Relaxed surfaces of AlGaS3 (P-3m1)

Miller indices refer to the conventional cell with roughly a = 3.6 Å, c = 18.1 Å. A slab's termination, or an adsorbate's site, needn't be the most stable one. Unless it was free, the lattice is the bulk crystal's, which may come from another functional.

A (0001) slab (4 Al, 4 Ga and 12 S atoms), relaxed in r2SCAN+rVV10 with the first 10 atoms held:
20
Lattice="3.566 0 0 -1.783 3.0883 0 0 0 46.9674" pbc="T T F"
S 1.783 1.029 16.04
Ga 0 2.059 17.087
S 0 2.059 19.275
Al 0 0 20.77
S 1.783 1.029 21.867
S 0 2.059 25.1
Al 0 0 26.197
S 1.783 1.029 27.692
Ga 1.783 1.029 29.881
S 0 2.059 30.928
S 0 2.059 6.977
Al 0 0 8.077
S 1.783 1.029 9.576
Ga 1.783 1.029 11.766
S 0 2.059 12.817
S 1.783 1.029 34.151
Ga 0 2.059 35.201
S 0 2.059 37.391
Al 0 0 38.891
S 1.783 1.029 39.99
